Relaxed crystal structures

Mn4Al11 (P-1), relaxed in PBE:
{"group": "P-1", "cell": {"a": 5.019, "b": 5.064, "c": 8.792, "alpha": 74.54, "beta": 89.77, "gamma": 79.34}, "sites": [["Mn", "2i", 0.2928, 0.8551, 0.5976], ["Mn", "2i", 0.3351, 0.6108, 0.1336], ["Al", "1a", 0, 0, 0], ["Al", "2i", 0.0546, 0.8254, 0.3233], ["Al", "2i", 0.1564, 0.5309, 0.8747], ["Al", "2i", 0.1896, 0.277, 0.3682], ["Al", "2i", 0.4274, 0.3326, 0.6266], ["Al", "2i", 0.4907, 0.1073, 0.1258]]}

MnCoAl2 (I4/mmm), relaxed in PBE:
{"group": "I4/mmm", "cell": {"a": 3.952, "c": 6.397}, "sites": [["Mn", "2a", 0, 0, 0], ["Co", "2b", 0, 0, 0.5], ["Al", "4d", 0, 0.5, 0.25]]}

MnRh4Al3 (Im-3m), relaxed in PBE:
{"group": "Im-3m", "cell": {"a": 6.02}, "sites": [["Mn", "2a", 0, 0, 0], ["Al", "6b", 0, 0.5, 0.5], ["Rh", "8c", 0.25, 0.25, 0.25]]}

FeCo4Al3 (Im-3m), relaxed in PBE:
{"group": "Im-3m", "cell": {"a": 5.699}, "sites": [["Fe", "2a", 0, 0, 0], ["Al", "6b", 0, 0.5, 0.5], ["Co", "8c", 0.25, 0.25, 0.25]]}

CrCo4Al3 (Im-3m), relaxed in PBE:
{"group": "Im-3m", "cell": {"a": 5.705}, "sites": [["Cr", "2a", 0, 0, 0], ["Al", "6b", 0, 0.5, 0.5], ["Co", "8c", 0.25, 0.25, 0.25]]}

MnCo3NiAl3 (R-3m), relaxed in PBE:
{"group": "R-3m", "cell": {"a": 8.104, "c": 4.959}, "sites": [["Mn", "3a", 0, 0, 0], ["Ni", "3b", 0, 0, 0.5], ["Co", "9d", 0.5, 0, 0.5], ["Al", "9e", 0.5, 0, 0]]}

FeRh4Al3 (Im-3m), relaxed in PBE:
{"group": "Im-3m", "cell": {"a": 6}, "sites": [["Fe", "2a", 0, 0, 0], ["Al", "6b", 0, 0.5, 0.5], ["Rh", "8c", 0.25, 0.25, 0.25]]}
